Relaxed structures from a DFT study of these cases:
- an O vacancy with added 2 H near the interface of amorphous Al2O3 on bixbyite In2O3(001)
- an O vacancy near the interface of amorphous Al2O3 on bixbyite In2O3(001)

They can include metastable forms and reference structures, such as a clean host or a free molecule. Learned potentials proposed many of the starting structures, and made any amorphous part.

A periodic cell (Al44H2In48O137, charge +4), relaxed in HSE06:
231
Lattice="10.1571 0 0 0 10.1571 0 0 0 26.5713" pbc="T T T"
O 9.585 3.241 -0.001
O 6.463 4.023 0.156
O 1.948 4.452 0.302
O 3.868 9.47 0.357
In 2.671 7.793 1.004
In 7.869 2.695 1.145
In 0.21 9.857 1.111
In 0.093 4.93 1.156
In 7.637 7.761 1.196
In 5.287 0.558 1.27
In 2.717 2.765 1.295
In 5.381 5.437 1.325
O 9.308 1.255 2.106
O 6.32 9.093 2.143
O 4.201 4.036 2.247
O 1.207 6.439 2.152
O 4.013 6.794 2.347
O 1.712 9.181 2.426
O 8.732 4.131 2.502
O 9.087 8.68 2.491
O 3.667 1.326 2.566
O 6.495 1.731 2.632
O 6.812 6.354 2.552
O 1.365 3.637 2.707
In 7.818 0.133 3.345
In 2.659 5.248 3.339
In 9.975 2.675 3.709
In 0.48 7.76 3.67
In 5.518 7.775 3.688
In 4.922 2.676 3.781
In 2.663 0.158 4.017
In 7.793 5.226 4.085
O 6.44 3.686 4.838
O 9.105 6.811 4.816
O 4.002 8.733 4.78
O 8.745 1.273 4.878
O 1.346 1.701 4.852
O 3.657 4.141 4.916
O 1.726 6.362 4.896
O 6.784 9.198 4.87
O 6.314 6.446 5.244
O 1.249 9.113 5.219
O 4.093 1.341 5.293
O 9.202 4.034 5.276
In 0.148 0.494 6.219
In 2.68 2.712 6.221
In 7.773 2.696 6.223
In 5.21 4.913 6.226
In 0.153 5.591 6.223
In 2.665 7.787 6.219
In 7.745 7.783 6.205
In 5.22 9.97 6.213
O 6.336 1.362 7.182
O 1.265 4.058 7.214
O 4.094 6.451 7.208
O 9.177 9.122 7.188
O 1.706 1.287 7.605
O 9.105 1.721 7.642
O 6.782 4.127 7.559
O 8.723 6.373 7.558
O 6.401 8.753 7.641
O 3.631 9.211 7.576
O 4.011 3.679 7.67
O 1.331 6.832 7.667
In 7.753 0.16 8.371
In 2.682 5.258 8.397
In 0.491 2.698 8.73
In 5.562 2.713 8.721
In 4.843 7.805 8.742
In 9.934 7.798 8.737
In 2.659 0.176 9.11
In 7.748 5.255 9.057
O 9.125 3.685 9.832
O 6.789 1.282 9.914
O 4.023 1.759 9.925
O 6.389 6.831 9.865
O 1.295 8.768 9.946
O 1.721 4.142 9.971
O 3.614 6.387 9.973
O 8.707 9.226 9.959
O 6.348 4.065 10.311
O 9.158 6.454 10.315
O 1.248 1.371 10.405
O 4.039 9.163 10.36
In 5.221 0.543 11.233
In 7.792 2.696 11.176
In 0.174 4.944 11.198
In 5.219 5.616 11.233
In 7.72 7.784 11.245
In 2.689 2.742 11.279
In 2.625 7.809 11.288
In 0.098 9.968 11.306
O 6.27 9.147 12.205
O 4.117 4.109 12.259
O 1.197 6.449 12.328
O 9.174 1.335 12.378
O 8.806 4.111 12.515
O 6.463 1.809 12.603
O 6.737 6.364 12.674
O 3.974 6.897 12.675
O 9.046 8.716 12.686
O 3.641 1.399 12.792
O 1.457 3.712 12.782
O 1.584 9.168 12.85
In 7.662 0.106 13.394
In 2.711 5.365 13.451
In 4.973 2.818 13.702
In 10.034 2.757 13.696
In 5.436 7.85 13.775
In 0.312 7.694 13.882
In 7.918 5.216 14.003
In 2.625 0.21 14.143
O 4.116 4.605 14.949
O 6.917 8.966 14.888
O 4.098 9.092 14.909
O 1.028 1.443 15.015
O 6.667 3.7 14.992
O 8.861 6.781 14.973
O 1.803 6.555 15.081
O 8.485 1.236 15.172
O 5.656 1.368 15.168
O 9.344 4.009 15.227
O 6.168 6.425 15.48
Al 7.094 2.117 15.747
O 10.147 9.047 15.724
Al 7.519 7.609 15.752
Al 9.913 0.596 15.919
Al 4.751 0.142 16.016
Al 5.872 4.814 16.131
O 3.266 1.084 16.238
O 1.692 3.763 16.293
Al 3.248 4.571 16.448
H 0.593 8.828 16.492
Al 0.063 4.512 16.602
Al 1.877 1.974 16.72
Al 1.873 6.946 16.763
O 4.71 3.837 17.213
O 7.384 4.907 17.335
O 0.444 6.049 17.441
O 0.474 1.053 17.492
O 7.166 2.062 17.519
O 3.194 5.987 17.535
O 7.371 7.796 17.514
O 5.595 9.906 17.495
O 1.677 8.451 17.573
O 9.627 3.682 18.127
Al 7.838 3.475 18.343
O 2.332 2.696 18.433
Al 7.576 6.302 18.396
Al 5.865 8.406 18.475
Al 6.424 0.836 18.716
Al 4.066 3.062 18.653
O 4.139 8.061 18.897
H 9.246 8.993 18.852
Al 2.491 8.631 19.103
Al 0.663 0.619 19.241
Al 0.44 6.263 19.205
Al 4.073 6.273 19.205
O 5.986 6.42 19.161
Al 0.87 3.384 19.256
O 4.888 1.681 19.391
O 8.876 6.573 19.606
O 6.675 9.415 19.647
O 9.512 9.56 19.583
O 2.302 0.109 19.686
O 6.837 3.901 19.715
O 4.016 4.476 19.707
O 7.61 1.431 20.023
O 1.106 4.887 20.028
O 1.719 7.253 20.023
O 0.2 2.052 20.165
Al 6.008 5.299 20.696
Al 3.972 0.901 20.833
Al 8.04 9.869 20.769
Al 6.508 2.557 20.971
O 4.398 6.42 21.061
Al 3.753 4.035 21.444
O 3.092 2.361 21.505
Al 8.556 6.766 21.452
Al 9.267 2.234 21.631
Al 1.651 6.155 21.659
O 5.564 1.214 21.77
O 5.453 3.934 21.795
O 7.292 5.671 21.792
O 7.814 8.357 21.815
O 3.729 9.498 21.771
O 9.116 0.501 22.027
O 7.771 2.958 22.116
O 10.065 6.142 22.093
Al 4.055 7.74 22.218
O 2.437 4.656 22.358
O 0.141 3.376 22.482
Al 1.785 2.8 22.804
O 2.429 7.35 22.755
O 1.451 0.952 22.928
Al 2.909 0.001 23.212
Al 6.989 4.174 23.222
Al 10.135 0.059 23.437
Al 6.927 8.304 23.434
Al 5.72 1.177 23.538
Al 10.013 4.909 23.475
O 5.231 7.725 23.515
O 0.126 8.555 23.95
O 6.901 10.029 24.017
O 4.074 0.951 24.109
O 6.17 2.732 24.183
O 8.473 4.666 24.213
O 6.165 5.391 24.192
O 7.984 7.375 24.444
O 1.633 3.214 24.542
O 0.96 5.856 24.519
Al 1.776 7.684 24.552
O 2.531 9.318 24.64
O 9.489 1.084 24.772
Al 4.853 6.312 24.94
O 4.111 4.547 25.228
Al 2.358 4.902 25.26
Al 7.509 5.816 25.319
Al 7.94 0.379 25.419
O 3.153 6.771 25.438
Al 9.467 7.803 25.441
Al 0.482 2.287 25.592
Al 5.267 3.25 25.627
Al 3.22 0.469 25.774
O 6.037 6.707 26.309
O 0.915 8.065 26.31
O 8.637 9.176 26.33
O 4.214 1.994 26.445
O 1.596 1.18 26.504
O 6.927 1.201 26.521
O 8.814 6.367 26.563

A periodic cell (Al44H2In48O137, charge +4), relaxed in HSE06:
231
Lattice="10.1571 0 0 0 10.1571 0 0 0 26.5713" pbc="T T T"
O 6.452 4.026 0.153
O 1.94 4.46 0.297
O 3.862 9.477 0.346
In 2.667 7.799 0.995
In 7.863 2.699 1.137
In 0.084 4.937 1.147
In 0.206 9.86 1.099
In 7.629 7.766 1.185
In 5.283 0.562 1.257
In 2.711 2.766 1.283
In 5.375 5.439 1.319
O 9.303 1.257 2.097
O 1.202 6.442 2.144
O 6.313 9.097 2.136
O 4.195 4.037 2.241
O 4.008 6.795 2.339
O 1.707 9.183 2.417
O 8.728 4.132 2.496
O 6.808 6.355 2.546
O 9.081 8.681 2.483
O 3.663 1.327 2.556
O 6.492 1.732 2.624
O 1.362 3.636 2.7
In 7.813 0.133 3.333
In 2.655 5.246 3.327
In 9.972 2.671 3.697
In 0.475 7.76 3.659
In 5.516 7.772 3.678
In 4.917 2.674 3.77
In 2.661 0.154 4.004
In 7.789 5.223 4.077
O 1.344 1.695 4.842
O 6.437 3.68 4.831
O 9.104 6.805 4.809
O 4 8.727 4.768
O 8.742 1.267 4.869
O 3.654 4.136 4.91
O 1.723 6.355 4.885
O 6.783 9.193 4.861
O 6.312 6.439 5.239
O 1.248 9.106 5.21
O 4.094 1.335 5.283
O 9.2 4.028 5.268
In 0.147 0.486 6.206
In 2.68 2.703 6.21
In 7.772 2.687 6.212
In 5.21 4.902 6.22
In 0.154 5.581 6.208
In 2.664 7.776 6.204
In 7.744 7.774 6.195
In 5.22 9.962 6.199
O 6.335 1.352 7.177
O 1.264 4.047 7.206
O 4.091 6.438 7.199
O 9.176 9.113 7.175
O 1.707 1.277 7.592
O 9.105 1.712 7.634
O 6.784 4.114 7.552
O 8.725 6.36 7.553
O 6.402 8.743 7.631
O 3.633 9.197 7.558
O 4.013 3.664 7.668
O 1.333 6.817 7.652
In 7.752 0.152 8.359
In 2.679 5.243 8.388
In 0.492 2.689 8.718
In 5.567 2.699 8.717
In 4.846 7.789 8.723
In 9.934 7.781 8.719
In 7.761 5.23 9.049
In 2.663 0.16 9.087
O 9.126 3.661 9.837
O 6.389 6.804 9.841
O 6.795 1.266 9.919
O 4.026 1.734 9.917
O 1.294 8.753 9.913
O 8.702 9.209 9.938
O 1.722 4.132 9.973
O 3.614 6.367 9.965
O 6.363 4.041 10.303
O 9.172 6.436 10.319
O 4.047 9.146 10.337
O 1.248 1.361 10.381
In 5.223 0.524 11.231
In 7.795 2.676 11.193
In 0.166 4.909 11.208
In 5.229 5.585 11.215
In 7.704 7.765 11.216
In 2.697 2.71 11.268
In 2.63 7.797 11.257
In 0.089 9.975 11.262
O 4.143 4.056 12.224
O 6.261 9.121 12.197
O 9.181 1.319 12.405
O 1.195 6.417 12.381
O 8.81 4.081 12.535
O 6.469 1.776 12.621
O 9.021 8.725 12.639
O 6.75 6.333 12.651
O 3.969 6.874 12.652
O 1.597 9.147 12.743
O 3.654 1.363 12.809
O 1.459 3.673 12.762
In 7.655 0.076 13.404
In 2.749 5.295 13.399
In 10.057 2.73 13.733
In 4.982 2.782 13.737
In 0.264 7.706 13.776
In 5.433 7.81 13.755
In 7.905 5.18 14.025
In 2.617 0.129 14.112
O 4.138 4.561 14.903
O 6.906 8.899 14.869
O 4.085 9.047 14.931
O 1.079 1.396 14.988
O 6.708 3.603 15.017
O 8.883 6.788 14.964
O 5.687 1.308 15.204
O 9.369 4.024 15.232
O 8.583 0.994 15.278
O 2.03 6.244 15.27
O 6.181 6.339 15.415
O 0.627 8.796 15.602
Al 7.482 7.538 15.744
Al 7.187 1.997 15.763
Al 10.124 0.296 15.877
Al 4.744 0.107 16.044
Al 5.815 4.735 16.097
O 1.691 3.809 16.338
Al 3.087 4.962 16.317
O 3.217 0.96 16.356
Al 0.096 4.631 16.581
Al 1.62 7.34 16.591
Al 1.882 2.028 16.712
O 4.579 4.005 17.189
O 7.362 4.909 17.311
H 2.23 9.514 17.256
O 0.371 6.272 17.41
O 0.537 0.953 17.456
O 7.194 2.06 17.53
O 7.355 7.772 17.492
O 5.59 9.887 17.524
O 3.091 6.209 17.616
O 1.98 8.699 17.726
O 9.645 3.797 18.112
Al 7.852 3.504 18.318
Al 7.566 6.286 18.39
O 2.286 2.675 18.458
Al 5.89 8.404 18.526
Al 4.017 3.128 18.587
Al 6.426 0.855 18.726
H 9.267 9.076 18.851
O 4.203 8.123 19.106
Al 0.698 0.693 19.239
Al 0.869 3.455 19.247
Al 0.428 6.332 19.192
Al 4.058 6.289 19.166
O 5.983 6.442 19.165
O 4.885 1.75 19.36
Al 2.6 8.699 19.42
O 8.857 6.584 19.61
O 6.75 9.432 19.63
O 9.566 9.606 19.596
O 6.864 3.933 19.706
O 4.002 4.499 19.692
O 2.333 0.225 19.782
O 7.609 1.455 20.044
O 1.135 4.969 20
O 0.163 2.12 20.129
O 1.619 7.368 20.081
Al 5.997 5.31 20.681
Al 3.937 0.972 20.811
Al 8.073 9.894 20.771
Al 6.486 2.583 20.953
O 4.36 6.383 21.082
Al 3.738 4.108 21.434
Al 8.54 6.778 21.448
O 3.082 2.421 21.513
Al 9.238 2.264 21.608
O 5.533 1.234 21.748
Al 1.619 6.183 21.666
O 3.708 9.488 21.733
O 5.441 3.951 21.78
O 7.264 5.699 21.796
O 7.825 8.381 21.817
O 9.132 0.533 22.025
O 7.746 2.976 22.114
O 10.04 6.149 22.102
Al 4.058 7.73 22.222
O 2.406 4.688 22.363
O 0.126 3.388 22.47
Al 1.777 2.826 22.793
O 2.422 7.37 22.758
O 1.46 0.968 22.922
Al 2.909 -0.001 23.195
Al 6.969 4.194 23.211
Al 10.142 0.082 23.433
Al 6.928 8.322 23.426
Al 5.714 1.194 23.515
Al 10.003 4.915 23.476
O 5.231 7.743 23.515
O 0.118 8.575 23.946
O 6.901 10.05 24
O 4.078 0.942 24.094
O 6.152 2.747 24.173
O 8.458 4.676 24.209
O 6.151 5.403 24.194
O 7.975 7.388 24.44
O 1.615 3.236 24.534
O 0.944 5.876 24.524
Al 1.765 7.699 24.549
O 2.521 9.331 24.631
O 9.487 1.097 24.771
Al 4.844 6.325 24.945
O 4.099 4.562 25.231
Al 2.345 4.915 25.255
Al 7.502 5.828 25.31
Al 7.935 0.391 25.407
O 3.144 6.786 25.437
Al 9.459 7.814 25.431
Al 0.477 2.3 25.586
Al 5.257 3.261 25.617
Al 3.218 0.476 25.759
O 6.031 6.717 26.311
O 0.906 8.081 26.308
O 8.627 9.185 26.322
O 4.206 2 26.431
O 1.593 1.192 26.495
O 6.921 1.207 26.513
O 9.577 3.25 26.565
O 8.807 6.375 26.557

A periodic cell (Al44H2In48O137, charge +2), relaxed in HSE06:
231
Lattice="10.1571 0 0 0 10.1571 0 0 0 26.5713" pbc="T T T"
O 9.584 3.242 0.007
O 6.457 4.016 0.169
O 1.953 4.508 0.298
O 3.863 9.495 0.351
In 2.673 7.796 0.958
In 7.866 2.701 1.126
In 0.076 4.964 1.09
In 0.203 9.849 1.075
In 5.285 0.579 1.243
In 2.706 2.788 1.248
In 7.598 7.765 1.152
In 5.346 5.437 1.275
O 9.303 1.246 2.1
O 1.184 6.439 2.147
O 6.299 9.099 2.136
O 4.19 4.045 2.247
O 3.993 6.798 2.331
O 1.702 9.175 2.417
O 8.736 4.137 2.49
O 6.785 6.349 2.534
O 9.063 8.67 2.478
O 3.658 1.339 2.551
O 6.491 1.733 2.633
O 1.37 3.627 2.698
In 7.809 0.123 3.317
In 2.64 5.245 3.306
In 0.463 7.758 3.643
In 9.969 2.671 3.673
In 5.506 7.764 3.659
In 4.905 2.675 3.757
In 2.654 0.151 3.983
In 7.779 5.22 4.055
O 1.334 1.689 4.834
O 6.427 3.679 4.829
O 9.096 6.798 4.809
O 3.994 8.717 4.765
O 8.736 1.26 4.862
O 3.642 4.135 4.911
O 1.715 6.346 4.886
O 6.78 9.182 4.859
O 6.3 6.433 5.238
O 1.241 9.098 5.206
O 4.082 1.328 5.278
O 9.189 4.022 5.264
In 0.138 0.478 6.192
In 2.669 2.698 6.2
In 7.763 2.68 6.2
In 5.199 4.894 6.215
In 0.145 5.573 6.206
In 2.653 7.765 6.199
In 7.736 7.764 6.19
In 5.212 9.952 6.187
O 6.329 1.342 7.151
O 1.255 4.039 7.208
O 4.079 6.424 7.211
O 9.176 9.099 7.178
O 3.625 9.182 7.549
O 1.7 1.265 7.576
O 9.099 1.703 7.622
O 6.771 4.105 7.557
O 8.713 6.352 7.557
O 6.393 8.729 7.628
O 4 3.657 7.666
O 1.323 6.804 7.657
In 7.754 0.135 8.349
In 2.669 5.231 8.411
In 0.485 2.672 8.714
In 5.551 2.687 8.711
In 4.838 7.77 8.726
In 9.927 7.764 8.74
In 2.642 0.136 9.077
In 7.738 5.228 9.058
O 9.113 3.653 9.821
O 6.783 1.258 9.86
O 4.008 1.715 9.905
O 6.383 6.802 9.859
O 1.302 8.722 9.922
O 1.708 4.103 9.976
O 3.611 6.351 9.998
O 8.702 9.193 9.95
O 6.337 4.044 10.32
O 9.15 6.412 10.327
O 4.048 9.118 10.309
O 1.222 1.321 10.351
In 5.222 0.476 11.189
In 7.801 2.653 11.162
In 0.133 4.88 11.231
In 7.699 7.765 11.248
In 2.642 2.654 11.276
In 5.225 5.605 11.259
In 2.649 7.813 11.313
In 0.108 9.918 11.311
O 6.261 9.113 12.21
O 9.171 1.299 12.342
O 4.111 4.052 12.263
O 1.225 6.395 12.331
O 6.461 1.71 12.494
O 8.746 4.082 12.553
O 1.364 3.65 12.733
O 6.701 6.405 12.689
O 3.982 6.884 12.724
O 9.051 8.625 12.674
O 3.57 1.326 12.759
O 1.611 9.131 12.768
In 2.7 5.263 13.316
In 7.685 0.074 13.395
In 4.992 2.655 13.597
In 9.937 2.735 13.767
In 0.283 7.596 13.857
In 5.417 7.904 13.887
In 7.776 5.251 14.019
In 2.467 0.2 14.219
O 6.323 3.92 14.729
O 7.047 8.836 14.838
O 4.166 9.332 14.908
O 0.929 1.502 15.007
O 9.393 6.034 14.969
O 5.849 1.52 15.129
O 3.595 4.739 15.112
O 8.426 0.986 15.191
O 8.766 3.494 15.39
O 1.766 6.79 15.386
O 5.734 6.436 15.546
O 0.453 9.066 15.475
Al 7.328 2.384 15.724
Al 5.218 4.773 15.842
Al 4.733 0.484 15.975
Al 9.916 0.456 16.044
O 3.228 1.38 16.094
O 1.157 4.059 16.107
Al 2.367 5.35 16.249
H 6.247 6.897 16.249
Al 9.59 4.774 16.42
Al 7.307 9.255 16.482
Al 1.775 2.307 16.626
Al 1.016 7.824 16.619
H 8.731 9.738 17.146
O 5.086 3.745 17.159
O 5.898 10.14 17.228
O 7.937 5.118 17.277
O 7.044 7.79 17.404
O 0.572 1.195 17.471
O 7.421 2.182 17.514
O 9.878 7.035 17.546
O 2.758 5.97 17.765
O 1.549 8.733 18.011
O 2.426 2.99 18.243
O 9.814 3.996 18.242
Al 8.038 3.645 18.321
Al 8.106 6.596 18.255
Al 4.204 3.227 18.503
Al 6.574 0.947 18.679
Al 5.945 8.06 18.855
O 4.207 7.969 19.026
Al 0.242 7.885 19.147
Al 0.781 0.737 19.208
O 4.99 1.772 19.319
Al 1.076 3.676 19.27
O 6.514 6.483 19.346
Al 2.728 8.807 19.319
Al 3.229 6.099 19.427
O 6.774 9.453 19.533
O 2.524 0.358 19.698
O 7.003 3.824 19.689
O 4.337 4.572 19.652
O 9.808 9.547 19.668
O 9.014 6.967 19.787
O 7.733 1.398 20.063
O 0.347 2.235 20.111
O 1.769 7.473 20.142
O 1.865 4.962 20.221
Al 6.146 5.187 20.475
Al 8.233 9.839 20.676
Al 3.96 1.065 20.764
Al 6.553 2.538 20.941
O 3.977 6.347 21.156
Al 3.75 4.271 21.427
Al 9.312 2.279 21.538
O 3.126 2.52 21.491
Al 8.562 6.78 21.48
O 5.542 1.244 21.735
O 5.496 3.974 21.75
Al 1.692 6.159 21.701
O 3.71 9.51 21.743
O 7.305 5.641 21.788
O 7.824 8.404 21.833
O 9.194 0.551 22.014
O 7.798 2.944 22.119
O 10.09 6.115 22.118
Al 3.953 7.755 22.241
O 0.175 3.405 22.48
O 2.521 4.688 22.675
Al 1.848 2.888 22.811
O 1.498 1.013 22.945
O 2.344 7.423 22.851
Al 6.964 4.242 23.109
Al 2.926 0.028 23.193
Al 0.01 0.115 23.416
Al 6.906 8.342 23.39
Al 5.725 1.218 23.489
Al 10.008 4.921 23.474
O 5.205 7.731 23.483
O 0.099 8.609 23.974
O 6.88 10.055 24.01
O 4.102 0.948 24.109
O 6.158 2.76 24.164
O 8.451 4.685 24.196
O 6.133 5.394 24.194
O 7.946 7.403 24.432
O 1.623 3.211 24.592
O 0.883 5.895 24.607
Al 1.744 7.735 24.563
O 2.502 9.376 24.647
O 9.491 1.086 24.793
Al 4.835 6.347 24.923
Al 2.333 4.902 25.205
O 4.109 4.602 25.327
Al 7.501 5.827 25.266
Al 7.929 0.382 25.392
Al 9.443 7.81 25.41
O 3.141 6.83 25.452
Al 0.469 2.283 25.587
Al 5.273 3.285 25.594
Al 3.226 0.494 25.751
O 6.027 6.736 26.306
O 0.883 8.11 26.336
O 8.605 9.173 26.324
O 4.218 2.018 26.434
O 1.594 1.198 26.528
O 6.94 1.194 26.53
O 8.792 6.373 26.548

A periodic cell (Al44In48O138), relaxed in r2SCAN:
230
Lattice="10.1571 0 0 0 10.1571 0 0 0 26.5713" pbc="T T T"
O 6.467 4.04 0.122
O 1.938 4.533 0.232
O 3.86 9.492 0.333
In 2.66 7.783 0.923
In 0.196 9.847 1.046
In 7.858 2.711 1.105
In 0.068 4.979 1.051
In 7.579 7.771 1.122
In 5.27 0.592 1.234
In 2.688 2.811 1.208
In 5.324 5.449 1.238
O 9.298 1.256 2.082
O 1.179 6.45 2.124
O 6.289 9.113 2.121
O 4.179 4.053 2.22
O 3.985 6.81 2.319
O 1.701 9.182 2.397
O 3.641 1.358 2.532
O 8.725 4.152 2.468
O 6.772 6.354 2.511
O 9.054 8.673 2.454
O 6.485 1.757 2.618
O 1.354 3.649 2.661
In 7.808 0.136 3.307
In 2.635 5.261 3.299
In 0.461 7.776 3.632
In 9.96 2.69 3.662
In 5.498 7.775 3.651
In 4.895 2.694 3.75
In 2.643 0.17 3.972
In 7.773 5.24 4.043
O 3.983 8.737 4.746
O 1.33 1.721 4.822
O 6.423 3.696 4.818
O 9.088 6.824 4.791
O 6.773 9.204 4.841
O 8.725 1.284 4.855
O 3.634 4.156 4.899
O 1.71 6.369 4.872
O 9.191 4.046 5.249
O 6.297 6.453 5.226
O 1.231 9.125 5.196
O 4.075 1.349 5.266
In 0.136 0.511 6.207
In 2.664 2.72 6.214
In 7.761 2.71 6.214
In 5.2 4.913 6.228
In 0.139 5.599 6.213
In 2.65 7.791 6.204
In 7.736 7.791 6.194
In 5.209 9.978 6.191
O 6.321 1.375 7.157
O 1.246 4.061 7.213
O 4.075 6.449 7.193
O 9.169 9.131 7.164
O 8.711 6.373 7.544
O 3.622 9.217 7.533
O 1.698 1.295 7.576
O 9.101 1.744 7.631
O 6.78 4.138 7.555
O 1.321 6.829 7.646
O 6.393 8.762 7.611
O 4.004 3.675 7.666
In 7.743 0.175 8.379
In 2.662 5.25 8.432
In 4.848 7.796 8.734
In 0.482 2.708 8.763
In 5.557 2.715 8.756
In 9.928 7.796 8.753
In 2.656 0.179 9.094
In 7.745 5.264 9.086
O 6.395 6.836 9.825
O 6.786 1.299 9.902
O 3.999 1.754 9.926
O 9.099 3.681 9.868
O 1.307 8.775 9.879
O 8.704 9.226 9.93
O 1.705 4.13 10.005
O 3.62 6.373 9.972
O 6.339 4.069 10.314
O 9.171 6.446 10.322
O 4.069 9.152 10.293
O 1.234 1.372 10.361
In 5.206 0.518 11.261
In 7.783 2.72 11.272
In 0.115 4.893 11.303
In 5.231 5.612 11.283
In 2.653 7.836 11.283
In 7.712 7.811 11.274
In 0.096 10 11.316
In 2.657 2.686 11.356
O 6.271 9.146 12.223
O 4.131 4.037 12.292
O 1.217 6.439 12.296
O 9.165 1.388 12.36
O 6.41 1.778 12.564
O 6.771 6.38 12.575
O 8.765 4.145 12.672
O 3.997 6.898 12.681
O 9.072 8.768 12.656
O 1.657 9.18 12.669
O 3.586 1.286 12.804
O 1.364 3.672 12.805
In 2.717 5.313 13.356
In 7.646 0.168 13.483
In 4.91 2.606 13.81
In 0.359 7.712 13.798
In 9.974 2.714 13.931
In 5.49 7.825 13.897
In 7.748 5.312 14.143
In 2.531 0.066 14.288
O 6.476 3.697 14.834
O 8.898 6.88 14.901
O 7.006 8.929 14.865
O 3.755 4.46 15.031
O 4.2 9.168 14.958
O 1.053 1.405 15.059
O 1.885 6.38 15.147
O 8.683 1.113 15.174
O 5.968 1.328 15.205
O 6.006 6.252 15.226
O 1.05 8.915 15.448
O 8.928 3.764 15.483
Al 7.422 2.324 15.745
Al 5.384 4.754 15.793
Al 4.844 0.271 16.046
Al 7.986 8.04 15.96
Al 10.082 0.2 16.094
O 3.379 1.316 16.128
Al 2.55 5.053 16.212
O 1.263 3.884 16.301
Al 1.501 7.402 16.635
Al 1.875 2.144 16.675
Al 9.734 4.755 16.855
O 9.108 9.065 16.925
O 5.003 3.907 17.199
O 0.029 6.513 17.216
O 7.917 4.95 17.437
O 7.033 7.612 17.358
O 0.653 1.079 17.515
O 7.367 2.107 17.524
O 2.758 6.13 17.574
O 5.547 9.947 17.561
O 1.402 8.533 18.033
O 2.477 2.883 18.34
Al 7.576 6.335 18.412
Al 9.803 8.161 18.398
Al 4.232 3.22 18.528
Al 8.002 3.476 18.484
O 9.8 3.829 18.452
Al 5.837 8.328 18.548
Al 6.534 0.866 18.651
O 4.114 7.981 18.904
Al 0.763 0.694 19.257
Al 3.346 6.229 19.344
Al 2.59 8.719 19.322
O 5.025 1.83 19.395
Al 1.14 3.558 19.379
O 6.189 6.624 19.399
O 8.863 7.01 19.485
O 4.259 4.601 19.625
O 6.807 9.458 19.565
O 9.716 9.566 19.617
O 2.483 0.277 19.717
O 6.878 3.955 19.712
O 7.738 1.508 20.01
O 0.39 2.145 20.22
O 1.898 4.861 20.294
O 2.091 7.32 20.26
Al 5.911 5.342 20.585
Al 8.206 9.865 20.653
Al 3.947 1.025 20.756
Al 6.46 2.593 20.895
O 4.272 6.288 21.206
Al 8.535 6.811 21.264
Al 3.653 4.27 21.395
Al 9.25 2.282 21.53
O 3.09 2.488 21.488
Al 1.645 6.186 21.622
O 5.545 1.23 21.73
O 7.276 5.704 21.742
O 5.414 3.964 21.776
O 7.859 8.402 21.796
O 3.731 9.509 21.757
O 9.129 0.56 22.019
O 10.034 6.139 21.991
O 7.745 2.981 22.077
Al 3.979 7.735 22.189
O 0.134 3.407 22.487
O 2.496 4.688 22.724
Al 1.813 2.864 22.795
O 2.378 7.376 22.839
O 1.474 0.982 22.927
Al 6.919 4.261 23.061
Al 2.92 0.014 23.183
Al 6.921 8.315 23.34
Al 10.139 0.097 23.384
Al 9.938 4.969 23.383
Al 5.723 1.206 23.472
O 5.2 7.756 23.492
O 0.094 8.592 23.941
O 6.881 10.037 23.987
O 4.094 0.942 24.107
O 6.159 2.747 24.157
O 8.417 4.688 24.156
O 6.105 5.403 24.167
O 7.933 7.392 24.427
O 0.835 5.893 24.547
Al 1.74 7.724 24.52
O 1.646 3.149 24.583
O 2.484 9.369 24.641
O 9.479 1.069 24.776
Al 4.817 6.381 24.879
Al 2.315 4.873 25.104
Al 7.478 5.809 25.246
O 4.098 4.608 25.313
Al 7.913 0.369 25.37
O 3.122 6.836 25.428
Al 9.436 7.786 25.378
Al 0.456 2.265 25.561
Al 5.262 3.294 25.562
Al 3.219 0.491 25.731
O 6.008 6.757 26.281
O 0.864 8.092 26.312
O 8.598 9.161 26.298
O 4.213 2.027 26.419
O 1.582 1.186 26.518
O 6.935 1.186 26.519
O 9.576 3.238 26.547
O 8.778 6.354 26.531
